Relaxed structures from a DFT study of a free-standing 0.64 nm thick (100) film of TiN (Fm-3m); 3 atomic layers, with 5.6 N atoms/nm² adsorbed in an ordered layer on the top face

They can include metastable forms, forms that only their symmetry keeps from distorting, and reference structures, such as a clean host or a free molecule. Many lattices were held, and may come from another functional.

A film (7 N and 6 Ti atoms), relaxed in PBEsol:
13
Lattice="2.9943 2.9943 0 -2.9943 2.9943 0 0 0 19.2" pbc="T T F"
N -1.494 1.496 7.394
N -1.494 4.49 7.393
Ti -2.99 2.993 7.475
Ti 0.003 2.994 7.567
N -2.99 2.994 9.395
Ti -1.493 1.497 9.599
N 0.004 2.994 9.573
Ti -1.493 4.492 9.6
N -1.5 1.502 11.613
N 1.494 1.494 11.612
Ti 0.005 2.994 11.578
Ti 2.989 2.995 12.131
N 2.928 3 13.798

A film (7 N and 6 Ti atoms), relaxed in PBEsol:
13
Lattice="2.9943 2.9943 0 -2.9943 2.9943 0 0 0 19.2" pbc="T T F"
N 1.457 1.497 7.45
N 1.459 4.492 7.428
Ti -0.029 2.991 7.608
Ti 2.966 2.999 7.608
Ti 1.461 1.497 9.576
N -0.036 3.001 9.588
N 2.958 2.988 9.588
Ti 1.459 4.492 9.599
Ti 0.011 0.038 11.632
Ti 0.011 2.957 11.632
N 1.381 4.492 11.688
N -1.343 4.492 11.821
N 0.677 1.497 12.799

A film (7 N and 6 Ti atoms), relaxed in r2SCAN:
13
Lattice="2.9943 2.9943 0 -2.9943 2.9943 0 0 0 19.2" pbc="T T F"
N 1.456 1.497 7.418
N 1.457 4.492 7.401
Ti -0.03 2.99 7.586
Ti 2.964 2.999 7.586
Ti 1.458 1.497 9.571
N -0.038 3.001 9.592
N 2.956 2.988 9.592
Ti 1.458 4.492 9.594
Ti 0.013 0.044 11.664
Ti 0.013 2.951 11.664
N 1.377 4.492 11.698
N -1.339 4.492 11.82
N 0.686 1.497 12.832
